Relaxed structures: Fd-3m C(110) on Pca21 ZrO2(100)

6 cells of C(110) on 2 of ZrO2(100), with [1-10] along [011]; the film is strained by +0.8% and −4.9% in the plane and +0.0% along its normal. The learned potential PET-MAD placed the film on the substrate, for up to three pairs of terminations. DFT then relaxed up to 6 Å on each side of the interface, with the rest of the substrate held and the rest of the film rigid, and the same atoms of each slab alone.

The interface (C132H12O56Zr28), relaxed in r2SCAN+rVV10:
228
Lattice="5.0641 5.0854 0 -5.0641 5.0854 0 0 0 46.08" pbc="T T F"
O 0.026 3.837 6.888
O 0.026 8.922 6.888
O -2.555 6.23 7.071
O 2.509 6.23 7.071
Zr 1.216 2.555 7.838
Zr 1.216 7.64 7.838
Zr -1.234 5.036 7.994
Zr 3.831 5.036 7.994
O -2.325 3.485 8.693
O 2.74 3.485 8.693
O 0.097 1.267 8.95
O 0.097 6.352 8.95
O 0.111 3.8 9.487
O 0.111 8.885 9.487
O -2.299 5.948 9.816
O 2.765 5.948 9.816
Zr -1.213 2.543 10.435
Zr -1.213 7.628 10.435
Zr -3.875 5.065 10.723
Zr 1.19 5.065 10.723
O -2.859 3.311 11.318
O 2.206 3.311 11.318
O -0.178 1.264 11.736
O -0.178 6.349 11.736
O -0.184 3.803 12.058
O -0.184 8.888 12.058
O -2.889 5.795 12.529
O 2.175 5.795 12.529
Zr 1.179 2.551 13.065
Zr 1.179 7.636 13.065
Zr -1.179 5.094 13.389
Zr 3.885 5.094 13.389
O -2.175 3.252 13.925
O 2.889 3.252 13.925
O 0.195 1.272 14.453
O 0.195 6.357 14.453
O 0.195 3.814 14.637
O 0.195 8.9 14.637
O -2.175 5.795 15.165
O 2.889 5.795 15.165
Zr -1.179 2.551 15.701
Zr -1.179 7.636 15.701
Zr -3.885 5.094 16.025
Zr 1.179 5.094 16.025
O -2.889 3.252 16.561
O 2.175 3.252 16.561
O -0.195 1.272 17.089
O -0.195 6.357 17.089
O -0.195 3.814 17.273
O -0.195 8.9 17.273
O -2.889 5.795 17.801
O 2.175 5.795 17.801
Zr 1.179 2.551 18.337
Zr 1.179 7.636 18.337
Zr -1.179 5.094 18.661
Zr 3.885 5.094 18.661
O -2.175 3.252 19.197
O 2.889 3.252 19.197
O 0.199 1.254 19.691
O 0.196 6.343 19.694
O 0.205 3.788 19.934
O 0.204 8.871 19.945
O -2.202 5.852 20.373
O 2.868 5.857 20.387
Zr -1.152 2.508 20.979
Zr -1.214 7.632 20.991
Zr -3.842 5.068 21.289
Zr 1.181 5.114 21.285
O 2.389 3.536 22.033
O -2.608 3.499 22.106
O -0.126 1.197 22.264
O -0.229 6.31 22.269
O -0.061 3.739 22.541
O -0.101 8.851 22.558
O -2.781 6.029 22.916
O 2.202 6.052 22.927
Zr 1.2 2.462 23.713
Zr -1.382 4.776 23.672
Zr 3.738 5.04 23.74
Zr 0.967 7.507 23.686
O -0.672 1.808 24.526
O 3.034 3.174 24.505
O -3.115 4.046 24.62
O 0.195 5.798 24.646
C -1.109 2.261 25.773
C -0.82 3.702 25.819
C 0.641 3.829 25.777
C -3.615 4.719 25.788
C 0.868 5.292 25.799
C 2.327 5.61 25.768
C -3.309 6.183 25.751
C -1.578 7.818 25.76
C -0.139 8.108 25.817
C -0.011 9.572 25.779
C -1.947 6.437 25.98
C 2.574 6.976 25.98
C -0.406 1.54 27.041
C 1.058 1.762 27.028
C 1.295 3.219 27.016
C 2.768 3.44 27.037
C -2.947 4.083 27.05
C 2.992 4.907 27.028
C 4.445 5.146 27.016
C -1.468 4.288 27.051
C -1.226 5.747 27.052
C 0.238 5.969 27.056
C 0.438 7.455 27.054
C 1.891 7.7 27.053
C -1.036 2.173 28.305
C -0.827 3.655 28.308
C 0.657 3.858 28.304
C -3.575 4.713 28.302
C 0.864 5.342 28.306
C 2.343 5.554 28.3
C -3.363 6.197 28.298
C -1.888 6.414 28.32
C 2.557 7.034 28.32
C -1.669 7.891 28.303
C -0.191 8.102 28.309
C 0.01 9.591 28.303
C -0.406 1.534 29.564
C 1.075 1.744 29.564
C 1.283 3.229 29.564
C 2.763 3.439 29.564
C -2.938 4.077 29.564
C -1.457 4.287 29.564
C 2.971 4.924 29.564
C 4.451 5.134 29.564
C -1.249 5.772 29.564
C 0.231 5.982 29.564
C 0.438 7.467 29.564
C 1.919 7.677 29.564
C -1.036 2.168 30.823
C -0.828 3.653 30.823
C 0.653 3.863 30.823
C -3.567 4.71 30.823
C 0.861 5.348 30.823
C 2.341 5.558 30.823
C -3.36 6.195 30.823
C -1.879 6.405 30.823
C 2.549 7.043 30.823
C -1.671 7.891 30.823
C -0.191 8.101 30.823
C 0.016 9.586 30.823
C -0.406 1.534 32.081
C 1.075 1.744 32.081
C 1.283 3.229 32.081
C 2.763 3.439 32.081
C -2.938 4.077 32.081
C -1.457 4.287 32.081
C 2.971 4.924 32.081
C 4.451 5.134 32.081
C -1.249 5.772 32.081
C 0.231 5.982 32.081
C 0.438 7.467 32.081
C 1.919 7.677 32.081
C -1.036 2.168 33.339
C -0.828 3.653 33.339
C 0.653 3.863 33.339
C -3.567 4.71 33.339
C 0.861 5.348 33.339
C 2.341 5.558 33.339
C -3.36 6.195 33.339
C -1.879 6.405 33.339
C 2.549 7.043 33.339
C -1.671 7.891 33.339
C -0.191 8.101 33.339
C 0.016 9.586 33.339
C -0.406 1.534 34.598
C 1.075 1.744 34.598
C 1.283 3.229 34.598
C 2.763 3.439 34.598
C -2.938 4.077 34.598
C -1.457 4.287 34.598
C 2.971 4.924 34.598
C 4.451 5.134 34.598
C -1.249 5.772 34.598
C 0.231 5.982 34.598
C 0.438 7.467 34.598
C 1.919 7.677 34.598
C -1.034 2.167 35.851
C -0.827 3.653 35.851
C 0.654 3.863 35.851
C -3.566 4.71 35.851
C 0.861 5.348 35.851
C 2.342 5.558 35.851
C -3.359 6.195 35.851
C -1.878 6.405 35.851
C 2.549 7.043 35.851
C -1.671 7.891 35.851
C -0.19 8.1 35.851
C 0.017 9.586 35.851
C -0.403 1.532 37.106
C 1.074 1.746 37.107
C 1.285 3.228 37.106
C 2.762 3.441 37.107
C -2.935 4.075 37.106
C -1.458 4.289 37.107
C 2.973 4.923 37.106
C 4.45 5.136 37.107
C -1.247 5.77 37.106
C 0.23 5.984 37.107
C 0.441 7.465 37.106
C 1.918 7.679 37.107
C -1.045 2.18 38.334
C -0.817 3.642 38.334
C 0.643 3.875 38.334
C -3.577 4.722 38.334
C 0.871 5.337 38.334
C 2.331 5.57 38.334
C -3.349 6.185 38.334
C -1.889 6.417 38.334
C 2.559 7.032 38.334
C -1.661 7.88 38.334
C -0.201 8.113 38.334
C 0.027 9.575 38.334
H 1.296 1.52 39.249
H -0.622 1.761 39.249
H 2.984 3.215 39.249
H 1.066 3.456 39.249
H -1.236 4.063 39.249
H -3.154 4.304 39.249
H 4.672 4.91 39.249
H 2.754 5.151 39.249
H 0.452 5.758 39.249
H -1.466 5.999 39.249
H 2.14 7.453 39.249
H 0.222 7.694 39.249
